Relaxed structures: ZrSe3 on BiTeI

In the stack, the two sheets are strained by up to about 3% to share a cell.

The stack (Bi11I11Se54Te11Zr18), relaxed in r2SCAN+rVV10:
105
Lattice="11.4083 0 0 0.4157 16.03 0 0 0 27.6303" pbc="T T F"
Te 4.822 0.977 7.012
Te 0.716 2.439 7.015
Te 8.016 3.891 7.018
Te 3.911 5.343 7.019
Te 11.207 6.798 7.02
Te 7.099 8.254 7.016
Te 2.986 9.708 7.013
Te 10.279 11.165 7.011
Te 6.162 12.631 7.006
Te 2.051 14.089 7.007
Te 9.35 15.551 7.008
Bi 11.404 0.002 8.706
Bi 7.293 1.459 8.708
Bi 3.181 2.916 8.716
Bi 10.479 4.374 8.723
Bi 6.371 5.828 8.722
Bi 2.26 7.283 8.718
Bi 9.553 8.74 8.717
Bi 5.445 10.199 8.71
Bi 1.337 11.654 8.704
Bi 8.629 13.114 8.698
Bi 4.519 14.574 8.702
I 11.111 13.601 10.747
I 2.457 0.486 10.776
I 9.749 1.933 10.783
I 5.646 3.4 10.789
I 1.544 4.854 10.8
I 8.853 6.312 10.807
I 4.754 7.772 10.788
I 0.65 9.225 10.776
I 7.942 10.69 10.774
I 3.824 12.13 10.763
I 6.99 15.051 10.755
Se 3.252 2.407 14.369
Se 7.064 2.408 14.369
Se 10.874 2.397 14.413
Se 10.853 4.745 14.382
Se 3.265 4.755 14.397
Se 7.055 4.757 14.401
Se 3.37 7.74 14.4
Se 10.994 7.747 14.382
Se 7.187 7.761 14.358
Se 3.389 10.088 14.381
Se 7.179 10.108 14.449
Se 10.978 10.096 14.404
Se 3.517 13.089 14.417
Se 7.331 13.107 14.355
Se 11.138 13.077 14.438
Se 3.544 15.437 14.418
Se 11.133 15.426 14.379
Se 7.335 15.454 14.459
Zr 1.356 3.579 16.014
Zr 5.156 3.569 16.01
Zr 8.958 3.573 16.015
Zr 1.481 8.919 16.016
Zr 5.282 8.908 16.018
Zr 9.088 8.909 16.019
Zr 1.626 14.267 16.029
Zr 5.431 14.252 16.028
Zr 9.233 14.256 16.027
Se 1.281 0.904 17.02
Se 5.081 0.899 17.02
Se 8.887 0.9 17.02
Se 1.416 6.245 17.016
Se 5.221 6.239 17.015
Se 9.022 6.241 17.015
Se 1.557 11.587 17.021
Se 5.357 11.582 17.021
Se 9.159 11.583 17.022
Se 3.254 3.567 17.995
Se 7.054 3.567 17.996
Se 10.859 3.57 17.997
Se 3.385 8.911 17.999
Se 7.188 8.906 18
Se 10.992 8.91 18
Se 7.331 14.249 18.008
Se 3.528 14.254 18.007
Se 11.133 14.258 18.007
Zr 3.181 0.895 19
Zr 6.984 0.895 18.998
Zr 10.786 0.897 19.001
Zr 3.319 6.238 18.996
Zr 7.121 6.237 18.997
Zr 10.924 6.237 18.998
Zr 3.457 11.581 19.001
Zr 7.259 11.579 19.001
Zr 11.063 11.581 19
Se 1.282 2.063 20.632
Se 5.085 2.062 20.631
Se 8.886 2.063 20.631
Se 1.417 5.057 20.609
Se 5.219 5.056 20.609
Se 9.022 5.056 20.61
Se 1.42 7.404 20.629
Se 5.222 7.404 20.629
Se 9.025 7.404 20.63
Se 1.554 10.4 20.613
Se 5.357 10.399 20.613
Se 9.16 10.399 20.612
Se 1.557 12.748 20.632
Se 5.361 12.747 20.633
Se 9.164 12.747 20.632
Se 1.694 15.745 20.613
Se 5.497 15.744 20.612
Se 9.299 15.745 20.612
